Relaxed structures from a DFT study of TiCl3 (P63/mcm)

They can include metastable forms and reference structures, such as a clean host or a free molecule. Learned potentials proposed many of the starting structures, and made any amorphous part.

A crystal (TiCl3), relaxed in rev-vdW-DF2:
{"group": "C2/m", "cell": {"a": 5.999, "b": 10.198, "c": 5.964, "beta": 90.5}, "sites": [["Cl", "4i", 0.1671, 0.5, 0.2598], ["Cl", "8j", 0.1831, 0.1732, 0.2257], ["Ti", "4g", 0, 0.3572, 0]]}

A crystal (TiCl3), relaxed in rev-vdW-DF2:
{"group": "P3_112", "cell": {"a": 5.944, "c": 17.962}, "sites": [["Cl", "6c", 0.2014, 0.4379, 0.4085], ["Cl", "6c", 0.2232, 0.1109, 0.2476], ["Cl", "6c", 0.5397, 0.0891, 0.9246], ["Ti", "3a", 0.1719, 0.0859, 0], ["Ti", "3a", 0.198, 0.396, "2/3"]]}

A crystal (TiCl3), relaxed in rev-vdW-DF2:
{"group": "P6_3/mcm", "cell": {"a": 6.232, "c": 5.653}, "sites": [["Cl", "6g", 0, 0.3123, 0.25], ["Ti", "2b", 0, 0, 0]]}
